Relaxed structures from a DFT study of these cases:
- HfCl4 adsorbed on a full inhibitor layer of butylphosphonic acid (bound by BuPO3H2 + H* → PC4H10O3* + H2; 5.1 per nm²) on Si(100)-(2×1), with one H on each dimer atom
- the reaction [C4H9O3P]H* + HfCl4 → [C4H9O3P]HfCl3* + HCl at a full inhibitor layer of butylphosphonic acid (bound by BuPO3H2 + H* → PC4H10O3* + H2; 5.1 per nm²) on Si(100)-(2×1), with one H on each dimer atom
- the reaction Si-H* + HfCl4 → Si-Cl* + HfHCl3 at a full inhibitor layer of butylphosphonic acid (bound by BuPO3H2 + H* → PC4H10O3* + H2; 5.1 per nm²) on Si(100)-(2×1), with one H on each dimer atom
- HfCl4 adsorbed on a full inhibitor layer of butylphosphonic acid (bound by BuPO3H2 + H* → PC4H10O3* + H2; 5.1 per nm²), less one molecule per cell, on Si(100)-(2×1), with one H on each dimer atom
- the reaction [C4H9O3P]H* + HfCl4 → [C4H9O3P]HfCl3* + HCl at a full inhibitor layer of butylphosphonic acid (bound by BuPO3H2 + H* → PC4H10O3* + H2; 5.1 per nm²), less one molecule per cell, on Si(100)-(2×1), with one H on each dimer atom
- the reaction Si-H* + HfCl4 → Si-Cl* + HfHCl3 at a full inhibitor layer of butylphosphonic acid (bound by BuPO3H2 + H* → PC4H10O3* + H2; 5.1 per nm²), less one molecule per cell, on Si(100)-(2×1), with one H on each dimer atom

They can include metastable forms and reference structures, such as a clean host or a free molecule. Learned potentials proposed many of the starting structures, and made any amorphous part.

A slab (C24ClH77O18P6Si56), relaxed in r2SCAN+rVV10 with the first 32 atoms held:
182
Lattice="10.8715 0 0 0 10.8715 0 0 0 35" pbc="T T F"
H 0.806 0.806 6.005
H 6.239 0.804 6
H 1.912 1.912 6.005
H 7.35 1.914 6
H 3.524 3.524 6.005
H 8.957 3.522 6
H 4.63 4.63 6.005
H 10.068 4.632 6
H 0.804 6.239 6
H 6.242 6.242 6.005
H 7.348 7.348 6.005
H 1.914 7.35 6
H 3.522 8.957 6
H 8.959 8.959 6.005
H 4.632 10.068 6
H 10.066 10.066 6.005
Si 0 0 6.928
Si 5.436 0 6.928
Si 2.718 2.718 6.928
Si 8.154 2.718 6.928
Si 0 5.436 6.928
Si 5.436 5.436 6.928
Si 2.718 8.154 6.928
Si 8.154 8.154 6.928
Si 4.077 1.359 8.287
Si 9.513 1.359 8.287
Si 1.359 4.077 8.287
Si 6.795 4.077 8.287
Si 4.077 6.795 8.287
Si 9.513 6.795 8.287
Si 1.359 9.513 8.287
Si 6.795 9.513 8.287
Si 8.139 0.02 9.638
Si 5.462 2.705 9.643
Si 10.833 2.743 9.626
Si 2.696 5.468 9.634
Si 0.031 8.132 9.645
Si 5.421 8.164 9.643
Si 8.172 5.412 9.665
Si 2.734 10.842 9.659
Si 1.302 1.348 10.904
Si 4.073 4.096 10.909
Si 9.526 9.518 10.92
Si 6.786 6.795 10.957
Si 6.812 1.364 11.063
Si 9.525 4.064 11.091
Si 1.375 6.801 11.082
Si 4.09 9.485 11.084
Si 2.658 2.739 12.155
Si 8.179 8.171 12.246
Si 10.836 0.009 12.289
Si 5.406 5.441 12.287
Si 5.455 0 12.436
Si 8.178 2.688 12.492
Si 0.035 5.428 12.47
Si 2.737 8.133 12.512
Si 3.966 1.437 13.549
Si 1.469 4.017 13.723
Si 6.726 4.099 13.696
Si 9.497 6.864 13.707
Si 6.919 9.51 13.722
Si 1.335 9.613 13.724
Si 9.566 1.283 13.838
Si 4.134 6.714 13.85
Si 7.639 5.95 14.806
Si 2.251 0.582 14.903
Si 0.532 2.248 14.934
Si 4.969 3.055 14.857
Si 6.006 7.716 14.89
Si 10.453 8.644 14.928
Si 3.281 4.826 15.03
Si 8.694 10.317 15.093
Cl 5.651 1.642 16.202
H 0.232 2.629 16.335
O 7.964 5.619 16.436
O 0.224 8.133 16.41
O 2.756 0.192 16.465
O 8.314 3.116 16.535
O 5.913 8.291 16.474
O 2.798 5.182 16.595
O 8.283 10.463 16.708
O 10.622 5.692 16.881
O 3.077 2.781 17.262
P 7.711 4.275 17.25
H 8.417 6.904 17.327
O 0.427 10.778 17.294
H 9.017 2.186 17.387
O 6.157 4.256 17.37
P 10.543 7.078 17.428
O 3.723 7.563 17.425
H 10.718 0.665 17.589
H 0.543 4.754 17.619
H 5.901 5.21 17.711
O 9.06 7.539 17.722
H 3.095 8.368 17.67
P 1.932 10.72 17.749
P 2.644 4.104 17.757
P 5.211 7.772 17.788
O 9.375 1.431 18.018
P 8.25 0.302 18.123
O 1.148 4.166 18.216
O 2.321 9.364 18.219
O 5.871 6.525 18.285
O 6.929 0.795 18.531
H 4.896 9.976 18.636
H 9.43 4.166 18.848
H 1.576 7.002 18.777
H 1.595 1.889 18.939
C 8.39 4.503 18.891
H 4.603 4.574 18.987
C 0.544 7.314 18.962
C 5.331 9.05 19.018
H 8.393 5.569 19.126
H 0.597 8.387 19.142
C 2.103 0.949 19.15
C 3.546 4.736 19.176
H 3.39 5.818 19.205
H 8.391 9.076 19.178
H 6.387 9.26 19.181
H 9.95 9.844 19.191
H 3.168 1.173 19.26
C 8.887 10.031 19.351
H 7.371 2.724 19.627
C 7.61 3.736 19.966
H 10.83 5.52 20.028
H 6.652 4.241 20.125
H 3.622 8.349 20.143
C 10.843 6.602 20.183
H 0.452 0.097 20.256
H 9.807 6.918 20.349
C 4.675 8.593 20.324
C 1.519 0.292 20.41
H 3.428 3.039 20.491
C 3.185 4.104 20.516
H 1.991 10.191 20.581
H 2.108 4.177 20.697
H 5.16 7.672 20.668
H 7.543 0.001 20.791
C 8.583 10.535 20.764
H 9.188 0.55 20.993
H 9.323 3.126 21.107
H 4.273 10.57 21.06
H 1.842 6.624 21.228
C 8.386 3.673 21.276
H 1.269 2.161 21.445
H 5.017 4.74 21.444
C 0.806 6.924 21.417
C 4.762 9.654 21.41
H 8.249 8.561 21.531
C 1.678 1.166 21.648
H 8.676 4.684 21.584
H 0.832 8.011 21.563
H 5.812 9.919 21.568
C 3.945 4.755 21.669
H 3.672 5.814 21.735
H 2.744 1.312 21.849
H 9.858 9.177 21.849
C 8.801 9.463 21.826
H 7.252 2.01 22.084
C 7.589 3.004 22.389
H 0.26 5.156 22.544
H 6.699 3.588 22.638
H 3.107 8.876 22.575
H 10.788 0.528 22.726
C 0.288 6.242 22.673
C 4.145 9.188 22.721
C 0.996 0.577 22.873
H 10.143 6.571 22.906
H 4.035 3.034 22.984
C 3.688 4.07 23.004
H 4.69 8.329 23.123
H 1.349 10.435 23.079
H 2.621 4.056 23.24
C 8.349 9.901 23.213
H 7.28 10.124 23.224
H 8.18 2.894 23.3
H 0.917 6.46 23.538
H 4.155 9.976 23.477
H 8.871 10.805 23.535
H 1.184 1.183 23.762
H 4.205 4.577 23.821
H 8.536 9.125 23.958

A slab (C24Cl3H77HfO18P6Si56), relaxed in r2SCAN+rVV10 with the first 32 atoms held:
185
Lattice="10.8715 0 0 0 10.8715 0 0 0 35" pbc="T T F"
H 0.806 0.806 6.005
H 6.239 0.804 6
H 1.912 1.912 6.005
H 7.35 1.914 6
H 3.524 3.524 6.005
H 8.957 3.522 6
H 4.63 4.63 6.005
H 10.068 4.632 6
H 0.804 6.239 6
H 6.242 6.242 6.005
H 7.348 7.348 6.005
H 1.914 7.35 6
H 3.522 8.957 6
H 8.959 8.959 6.005
H 4.632 10.068 6
H 10.066 10.066 6.005
Si 0 0 6.928
Si 5.436 0 6.928
Si 2.718 2.718 6.928
Si 8.154 2.718 6.928
Si 0 5.436 6.928
Si 5.436 5.436 6.928
Si 2.718 8.154 6.928
Si 8.154 8.154 6.928
Si 4.077 1.359 8.287
Si 9.513 1.359 8.287
Si 1.359 4.077 8.287
Si 6.795 4.077 8.287
Si 4.077 6.795 8.287
Si 9.513 6.795 8.287
Si 1.359 9.513 8.287
Si 6.795 9.513 8.287
Si 5.454 2.694 9.642
Si 10.84 2.748 9.64
Si 8.165 5.432 9.64
Si 0.022 8.122 9.638
Si 2.748 10.849 9.627
Si 8.133 0.012 9.659
Si 2.698 5.45 9.65
Si 5.424 8.183 9.651
Si 1.356 1.346 10.886
Si 4.072 4.059 10.936
Si 6.812 6.819 10.95
Si 9.519 9.484 10.935
Si 6.78 1.359 11.082
Si 9.486 4.092 11.063
Si 1.352 6.791 11.077
Si 4.096 9.541 11.073
Si 2.698 2.672 12.233
Si 5.45 5.434 12.23
Si 0.019 10.858 12.212
Si 8.18 8.158 12.328
Si 2.727 8.181 12.429
Si 5.426 0.027 12.521
Si 8.129 2.733 12.455
Si 10.847 5.431 12.466
Si 9.601 1.317 13.63
Si 1.367 3.957 13.66
Si 6.707 4.141 13.737
Si 4.152 6.775 13.66
Si 1.353 9.609 13.714
Si 3.972 1.435 13.788
Si 9.486 6.839 13.828
Si 6.885 9.506 13.797
Si 3.135 5.001 14.787
Si 0.452 2.185 14.948
Si 4.835 3.312 14.909
Si 5.963 7.657 14.893
Si 10.438 8.724 14.915
Si 8.772 10.424 14.899
Si 2.173 0.518 15.037
Si 7.641 5.907 14.98
O 2.431 5.562 16.246
H 10.713 2.373 16.271
H 5.142 3 16.316
O 5.492 8.13 16.448
O 2.546 0.023 16.617
O 8.105 2.951 16.57
O 7.962 5.467 16.574
O 0.036 8.677 16.551
O 8.797 10.838 16.552
H 7.029 1.897 16.66
O 2.307 3.099 16.659
O 6.556 1.01 16.895
O 0.273 4.563 17.022
O 4.951 5.764 17.072
H 2.776 7.116 17.133
P 1.808 4.403 17.167
P 7.848 4.149 17.429
H 0.017 5.503 17.38
O 8.671 7.901 17.402
P 4.859 7.189 17.523
P 7.643 0.143 17.6
H 5.758 4.785 17.652
O 3.368 7.657 17.7
H 8.003 8.671 17.674
P 10.171 8.022 17.779
H 4.704 1.072 17.961
O 7.106 9.688 18.023
P 2.399 0.526 18.102
H 3.715 2.505 18.089
O 6.428 4.117 18.07
O 10.81 6.709 18.082
O 1.081 1.067 18.485
C 3.852 1.505 18.485
H 9.493 5.255 18.719
H 9.65 3.522 18.847
C 2.324 4.813 18.835
C 8.925 4.338 18.863
H 3.362 4.473 18.903
H 2.351 5.902 18.911
H 6.736 7.321 18.881
C 8.288 1.005 19.042
H 9.382 1.03 18.988
H 7.964 2.04 18.97
O 2.737 10.127 19.038
C 5.671 7.484 19.076
H 9.887 9.986 19.155
H 5.574 8.547 19.314
C 10.316 8.994 19.271
H 0.516 9.13 19.426
H 1.151 3.237 19.79
H 5.993 2.459 19.917
C 4.09 1.522 19.984
C 1.467 4.269 19.981
H 0.563 4.878 20.023
H 5.336 5.545 19.966
H 4.688 3.571 20.142
C 8.195 4.436 20.205
H 7.567 5.327 20.194
C 5.185 6.598 20.218
H 8.616 8.027 20.2
H 4.548 0.562 20.28
H 7.507 3.603 20.341
C 7.789 0.404 20.365
H 6.702 0.503 20.431
H 4.114 6.737 20.355
H 10.142 7.195 20.426
C 9.68 8.185 20.417
H 7.977 10.202 20.386
H 3.138 1.659 20.526
C 5.058 2.595 20.458
Hf 2.758 10.017 20.982
H 9.87 3.656 21.282
C 2.229 4.36 21.306
H 2.836 5.269 21.307
H 9.786 5.394 21.264
Cl 2.073 7.824 21.306
H 9.544 1.002 21.41
H 2.938 3.538 21.352
C 9.175 4.495 21.369
H 6.946 6.572 21.443
C 8.462 1.09 21.549
H 8.252 2.156 21.494
C 5.918 6.932 21.513
H 5.997 8.016 21.606
C 9.828 8.819 21.792
H 9.418 9.822 21.777
C 5.282 2.568 21.958
H 0.009 8.941 22.022
Cl 1.269 0.526 22.105
H 5.646 1.595 22.275
H 6.013 3.319 22.258
Cl 4.636 9.958 22.381
H 4.36 2.76 22.512
H 0.768 3.444 22.637
C 1.385 4.343 22.571
H 0.723 5.21 22.62
H 5.13 5.282 22.684
C 8.543 4.483 22.754
C 5.25 6.365 22.755
H 8.117 7.888 22.766
C 8.067 0.571 22.935
H 7.817 5.287 22.879
H 4.258 6.799 22.894
C 9.193 8.009 22.91
H 7.803 10.384 22.919
H 8.032 3.542 22.961
H 9.634 7.012 22.971
H 7.211 1.106 23.345
H 2.027 4.368 23.455
H 9.307 4.607 23.525
H 8.891 0.693 23.642
H 5.833 6.578 23.653
H 9.344 8.497 23.875

A slab (C20Cl4H69HfO15P5Si56), relaxed in r2SCAN+rVV10 with the first 32 atoms held:
170
Lattice="10.8715 0 0 0 10.8715 0 0 0 32.5" pbc="T T F"
H 0.806 0.806 6.005
H 6.239 0.804 6
H 1.912 1.912 6.005
H 7.35 1.914 6
H 3.524 3.524 6.005
H 8.957 3.522 6
H 4.63 4.63 6.005
H 10.068 4.632 6
H 0.804 6.239 6
H 6.242 6.242 6.005
H 7.348 7.348 6.005
H 1.914 7.35 6
H 3.522 8.957 6
H 8.959 8.959 6.005
H 4.632 10.068 6
H 10.066 10.066 6.005
Si 0 0 6.928
Si 5.436 0 6.928
Si 2.718 2.718 6.928
Si 8.154 2.718 6.928
Si 0 5.436 6.928
Si 5.436 5.436 6.928
Si 2.718 8.154 6.928
Si 8.154 8.154 6.928
Si 4.077 1.359 8.287
Si 9.513 1.359 8.287
Si 1.359 4.077 8.287
Si 6.795 4.077 8.287
Si 4.077 6.795 8.287
Si 9.513 6.795 8.287
Si 1.359 9.513 8.287
Si 6.795 9.513 8.287
Si 5.453 2.701 9.646
Si 10.848 2.735 9.645
Si 8.172 5.41 9.635
Si 0.027 8.123 9.628
Si 5.406 8.186 9.646
Si 2.741 10.857 9.637
Si 8.129 0.027 9.651
Si 2.711 5.445 9.657
Si 1.37 1.362 10.922
Si 6.79 6.792 10.904
Si 9.535 9.511 10.9
Si 4.082 4.057 10.964
Si 6.777 1.369 11.087
Si 9.485 4.056 11.072
Si 1.363 6.795 11.066
Si 4.085 9.55 11.082
Si 8.157 8.16 12.193
Si 0.029 10.856 12.229
Si 2.719 2.68 12.295
Si 5.472 5.427 12.26
Si 10.867 5.41 12.428
Si 2.707 8.195 12.445
Si 5.412 0.049 12.519
Si 8.133 2.703 12.501
Si 9.466 6.855 13.642
Si 9.578 1.238 13.685
Si 1.375 3.986 13.712
Si 4.129 6.77 13.657
Si 6.885 9.478 13.673
Si 6.715 4.124 13.803
Si 1.315 9.595 13.76
Si 3.987 1.437 13.869
Si 5.963 7.672 14.809
Si 0.435 2.195 14.936
Si 3.148 5.022 14.851
Si 7.662 6.004 14.857
Si 10.417 8.574 14.91
Si 8.736 10.266 14.896
Si 4.849 3.314 15.008
Si 2.161 0.508 15.09
O 7.866 2.207 16.116
O 5.956 0.546 16.294
H 10.769 2.53 16.274
O 2.593 5.729 16.321
H 10.775 8.165 16.291
H 5.13 3.079 16.436
O 5.78 8.07 16.423
O 8.056 6.026 16.5
O 8.363 10.654 16.489
O 2.428 0.055 16.708
H 8.399 2.817 16.704
O 0.194 5.281 16.687
P 7.29 0.911 16.822
H 2.98 7.44 16.948
H 10.318 4.7 17.04
P 1.597 5.012 17.328
O 1.941 3.567 17.434
O 3.453 8.19 17.359
O 9.028 3.998 17.631
P 4.935 7.777 17.706
P 8.001 5.096 17.76
H 3.737 2.412 17.904
O 6.586 4.464 17.854
H 5.869 5.191 17.983
H 4.723 0.987 18.061
H 1.314 2.378 18.054
P 2.403 0.545 18.199
O 5.008 6.361 18.169
H 9.592 1.087 18.36
O 1.149 1.439 18.424
C 3.868 1.504 18.497
C 7.437 1.221 18.58
H 1.461 6.937 18.638
H 6.651 9.03 18.629
H 5.156 9.937 18.577
H 7.156 2.273 18.689
C 1.702 5.894 18.857
Cl 10.577 8.812 18.861
C 5.579 8.97 18.859
H 7.647 7.065 18.995
H 6.681 0.643 19.112
C 8.84 0.95 19.138
H 9.292 6.505 19.135
H 2.74 5.862 19.198
C 8.254 6.169 19.154
O 2.283 10.265 19.185
H 8.889 10.768 19.42
H 10.791 4.76 19.451
H 4.173 3.972 19.771
H 5.716 3.166 19.87
C 0.736 5.325 19.916
C 4.002 1.845 19.984
H 9.334 2.855 19.957
C 9.21 1.831 20.324
C 4.705 3.161 20.283
C 5.355 8.656 20.333
H 3.012 1.9 20.435
H 0.265 6.172 20.42
H 4.498 1.023 20.509
H 1.709 3.497 20.501
H 6.819 5.302 20.508
C 7.895 5.508 20.488
H 5.606 7.608 20.533
H 8.394 4.537 20.576
H 4.298 8.766 20.57
H 10.198 1.529 20.689
Hf 0.997 9.627 20.729
C 1.417 4.448 20.957
H 7.248 9.433 21.002
H 5.953 10.607 21.013
H 7.235 2.164 21.165
C 6.184 9.56 21.236
H 2.34 4.94 21.278
C 8.215 1.794 21.473
H 9.361 6.561 21.648
H 7.828 7.372 21.552
Cl 2.158 7.834 21.634
C 8.283 6.385 21.669
H 8.093 0.777 21.849
C 4.744 3.42 21.783
H 10.455 3.74 21.873
H 5.167 4.399 22.013
Cl 9.89 9.489 22.034
Cl 1.674 0.597 22.056
H 3.741 3.378 22.212
C 0.529 4.201 22.167
H 8.55 2.413 22.308
H 5.347 2.668 22.298
H 0.301 5.141 22.675
C 5.935 9.298 22.713
H 1.008 3.533 22.884
C 7.887 5.785 23.009
H 6.152 8.259 22.97
H 4.892 9.494 22.972
H 8.336 4.799 23.148
H 6.804 5.669 23.089
H 6.565 9.933 23.338
H 8.215 6.421 23.833

A slab (C20Cl4H69HfO15P5Si56), relaxed in r2SCAN+rVV10 with the first 32 atoms held:
170
Lattice="10.8715 0 0 0 10.8715 0 0 0 32.5" pbc="T T F"
H 0.806 0.806 6.005
H 6.239 0.804 6
H 1.912 1.912 6.005
H 7.35 1.914 6
H 3.524 3.524 6.005
H 8.957 3.522 6
H 4.63 4.63 6.005
H 10.068 4.632 6
H 0.804 6.239 6
H 6.242 6.242 6.005
H 7.348 7.348 6.005
H 1.914 7.35 6
H 3.522 8.957 6
H 8.959 8.959 6.005
H 4.632 10.068 6
H 10.066 10.066 6.005
Si 0 0 6.928
Si 5.436 0 6.928
Si 2.718 2.718 6.928
Si 8.154 2.718 6.928
Si 0 5.436 6.928
Si 5.436 5.436 6.928
Si 2.718 8.154 6.928
Si 8.154 8.154 6.928
Si 4.077 1.359 8.287
Si 9.513 1.359 8.287
Si 1.359 4.077 8.287
Si 6.795 4.077 8.287
Si 4.077 6.795 8.287
Si 9.513 6.795 8.287
Si 1.359 9.513 8.287
Si 6.795 9.513 8.287
Si 5.453 2.701 9.647
Si 10.847 2.737 9.646
Si 8.172 5.413 9.638
Si 0.021 8.126 9.632
Si 5.409 8.183 9.647
Si 2.743 10.855 9.636
Si 8.129 0.029 9.654
Si 2.709 5.447 9.659
Si 1.371 1.361 10.918
Si 6.793 6.795 10.914
Si 9.528 9.511 10.912
Si 4.086 4.061 10.965
Si 6.78 1.374 11.092
Si 9.486 4.061 11.075
Si 1.353 6.795 11.069
Si 4.085 9.544 11.083
Si 8.148 8.165 12.219
Si 0.033 10.856 12.23
Si 2.715 2.685 12.287
Si 5.474 5.429 12.268
Si 10.858 5.414 12.444
Si 2.703 8.189 12.445
Si 5.419 0.043 12.517
Si 8.135 2.714 12.509
Si 9.583 1.243 13.683
Si 1.378 3.988 13.716
Si 4.112 6.756 13.656
Si 9.457 6.86 13.671
Si 6.871 9.479 13.71
Si 3.993 1.437 13.845
Si 6.724 4.139 13.824
Si 1.318 9.591 13.762
Si 5.9 7.685 14.841
Si 0.442 2.195 14.937
Si 3.158 5 14.864
Si 7.632 6.046 14.895
Si 10.424 8.581 14.927
Si 8.746 10.276 14.902
Si 4.856 3.299 14.998
Si 2.174 0.514 15.069
O 7.867 2.23 16.057
H 10.801 2.531 16.286
H 10.778 8.193 16.317
O 5.994 0.543 16.372
H 5.112 3.039 16.428
O 2.669 5.632 16.358
O 5.61 8.076 16.433
O 8.006 6.124 16.549
O 8.416 10.696 16.499
H 8.382 2.881 16.622
O 2.472 0.073 16.692
O 0.247 5.292 16.704
P 7.341 0.952 16.827
H 10.356 4.726 17.031
P 1.643 5.013 17.368
O 8.989 4.041 17.543
O 1.918 3.559 17.571
O 3.497 8.288 17.676
O 6.543 4.497 17.824
P 7.964 5.125 17.756
P 4.989 7.851 17.844
H 3.768 2.403 18.039
H 5.85 5.236 18.019
H 4.752 0.964 18.054
H 1.351 2.376 18.121
P 2.432 0.529 18.189
H 9.667 1.621 18.166
O 5.086 6.445 18.33
H 3.112 8.932 18.316
O 1.189 1.403 18.454
H 5.573 10.013 18.525
C 7.561 1.336 18.559
C 3.909 1.446 18.551
H 1.465 6.973 18.586
H 6.934 8.927 18.57
H 7.133 2.337 18.663
C 1.758 5.957 18.859
C 5.881 9.021 18.865
C 9.03 1.309 18.994
H 7.836 7.102 19.038
Cl 10.429 8.857 18.975
H 2.811 5.993 19.148
O 2.306 10.17 19.103
H 9.304 0.273 19.2
H 6.948 0.664 19.158
C 8.233 6.103 19.222
H 9.311 6.228 19.341
H 0.034 4.819 19.587
H 9.138 3.225 19.925
H 5.837 2.935 20.028
H 4.32 3.793 19.96
C 0.876 5.397 19.989
C 4.081 1.663 20.058
C 9.345 2.187 20.196
H 10.42 2.134 20.376
C 4.823 2.94 20.431
H 6.512 5.627 20.429
C 5.711 8.849 20.372
H 4.577 0.793 20.504
H 3.102 1.71 20.535
H 1.889 3.573 20.523
C 7.599 5.51 20.489
H 0.432 6.241 20.525
H 7.783 4.434 20.556
H 5.837 7.795 20.642
H 4.689 9.108 20.651
Hf 0.996 9.528 20.745
H 7.711 9.458 20.904
H 6.536 10.755 20.919
C 1.63 4.529 20.99
H 2.574 5.022 21.242
C 6.678 9.703 21.181
H 7.518 1.917 21.352
Cl 2.577 7.969 21.442
C 8.6 1.813 21.469
H 8.035 7.276 21.624
C 8.149 6.194 21.731
Cl 1.26 0.715 21.829
H 8.809 0.78 21.757
H 9.228 6.021 21.783
C 4.858 3.121 21.941
H 10.731 3.836 22.034
H 5.359 4.047 22.224
H 8.899 2.451 22.304
C 0.823 4.3 22.259
Cl 10.248 8.879 22.34
H 5.389 2.295 22.424
H 3.847 3.143 22.354
C 6.48 9.544 22.681
H 0.629 5.251 22.764
H 1.346 3.647 22.958
C 7.496 5.731 23.023
H 6.426 5.957 23.029
H 6.624 8.507 22.991
H 5.469 9.84 22.972
H 7.608 4.652 23.158
H 7.188 10.158 23.24
H 7.944 6.225 23.887

A slab (C20H69O15P5Si56), relaxed in r2SCAN+rVV10 with the first 32 atoms held:
165
Lattice="10.8715 0 0 0 10.8715 0 0 0 32.5" pbc="T T F"
H 0.806 0.806 6.005
H 6.239 0.804 6
H 1.912 1.912 6.005
H 7.35 1.914 6
H 3.524 3.524 6.005
H 8.957 3.522 6
H 4.63 4.63 6.005
H 10.068 4.632 6
H 0.804 6.239 6
H 6.242 6.242 6.005
H 7.348 7.348 6.005
H 1.914 7.35 6
H 3.522 8.957 6
H 8.959 8.959 6.005
H 4.632 10.068 6
H 10.066 10.066 6.005
Si 0 0 6.928
Si 5.436 0 6.928
Si 2.718 2.718 6.928
Si 8.154 2.718 6.928
Si 0 5.436 6.928
Si 5.436 5.436 6.928
Si 2.718 8.154 6.928
Si 8.154 8.154 6.928
Si 4.077 1.359 8.287
Si 9.513 1.359 8.287
Si 1.359 4.077 8.287
Si 6.795 4.077 8.287
Si 4.077 6.795 8.287
Si 9.513 6.795 8.287
Si 1.359 9.513 8.287
Si 6.795 9.513 8.287
Si 8.135 0.023 9.645
Si 5.456 2.702 9.643
Si 10.844 2.738 9.644
Si 8.167 5.414 9.645
Si 2.706 5.456 9.646
Si 0.025 8.126 9.634
Si 5.412 8.177 9.648
Si 2.742 10.85 9.64
Si 1.363 1.36 10.915
Si 4.09 4.085 10.939
Si 6.787 6.792 10.932
Si 9.526 9.509 10.911
Si 6.791 1.365 11.074
Si 9.489 4.063 11.077
Si 1.363 6.797 11.069
Si 4.082 9.526 11.083
Si 2.719 2.717 12.235
Si 8.156 8.16 12.226
Si 0.021 10.856 12.233
Si 5.448 5.436 12.29
Si 10.867 5.423 12.438
Si 5.434 0.027 12.483
Si 8.134 2.704 12.498
Si 2.714 8.168 12.468
Si 9.572 1.246 13.697
Si 4.012 1.457 13.741
Si 1.39 3.993 13.693
Si 4.105 6.742 13.739
Si 9.47 6.856 13.682
Si 6.87 9.468 13.709
Si 1.315 9.586 13.749
Si 6.714 4.116 13.8
Si 2.216 0.548 14.949
Si 0.46 2.2 14.901
Si 3.149 4.945 14.92
Si 7.652 5.989 14.876
Si 5.947 7.661 14.869
Si 10.418 8.597 14.938
Si 8.727 10.278 14.911
Si 4.865 3.259 14.991
O 7.845 2.183 16.249
H 0.014 2.557 16.269
H 10.75 8.239 16.348
H 5.123 2.954 16.414
O 2.721 0.225 16.507
O 5.962 0.492 16.527
O 2.662 5.427 16.458
O 8.047 5.95 16.516
O 5.792 8.016 16.495
O 8.394 10.631 16.521
H 8.376 2.8 16.831
O 0.22 5.221 16.768
P 7.327 0.862 16.949
H 10.348 4.658 17.129
O 3.442 8.174 17.311
P 1.59 5.006 17.518
P 4.871 7.778 17.742
O 8.994 3.98 17.77
P 7.973 5.086 17.817
H 2.961 8.905 17.893
P 2.445 0.39 18.045
O 1.763 3.62 18.033
O 6.548 4.5 17.978
H 1.261 2.184 18.134
H 5.829 5.255 18.072
O 1.12 1.185 18.239
H 3.706 2.365 18.15
H 9.691 1.462 18.308
O 4.964 6.375 18.256
H 4.71 0.965 18.442
H 1.355 7.168 18.413
H 5.237 9.943 18.569
C 7.602 1.104 18.706
C 3.751 1.419 18.696
O 2.353 9.91 18.679
C 1.678 6.212 18.83
H 7.197 2.101 18.915
H 6.6 8.896 18.861
C 5.508 8.951 18.935
H 9.259 6.676 19.012
H 7.545 7.071 18.982
C 9.081 1.021 19.095
H 2.729 6.322 19.106
C 8.256 6.256 19.138
H 9.385 10.843 19.146
H 6.992 0.389 19.261
H 10.837 5.2 19.724
C 0.832 5.792 20.042
C 3.59 1.669 20.195
H 4.491 3.617 20.202
H 9.165 2.793 20.279
C 9.404 1.732 20.403
H 2.586 2.058 20.397
H 5.628 2.312 20.446
C 5.054 8.725 20.374
H 3.971 8.871 20.443
C 8.058 5.64 20.522
H 0.433 6.692 20.52
H 10.486 1.674 20.562
H 2.035 4.106 20.578
H 7.058 5.196 20.577
H 3.663 0.723 20.742
C 4.625 2.659 20.718
H 8.771 4.823 20.67
H 5.254 7.686 20.661
C 1.615 4.986 21.07
H 5.558 10.704 21.051
H 6.851 9.545 21.222
C 5.768 9.668 21.336
H 2.464 5.584 21.419
H 7.591 1.263 21.515
H 7.529 7.484 21.485
C 8.675 1.177 21.619
C 8.223 6.653 21.647
H 9.23 7.082 21.606
H 8.909 0.119 21.769
H 10.789 3.938 21.915
C 4.543 2.849 22.225
C 0.747 4.567 22.248
H 8.958 1.712 22.529
H 3.556 3.212 22.521
H 5.284 3.569 22.58
H 4.719 1.905 22.748
H 0.323 5.44 22.752
C 5.374 9.446 22.788
H 4.304 9.616 22.933
H 1.314 4 22.989
C 7.975 6.033 23.015
H 6.953 5.653 23.088
H 5.592 8.421 23.1
H 8.653 5.195 23.193
H 5.914 10.119 23.456
H 8.118 6.758 23.818
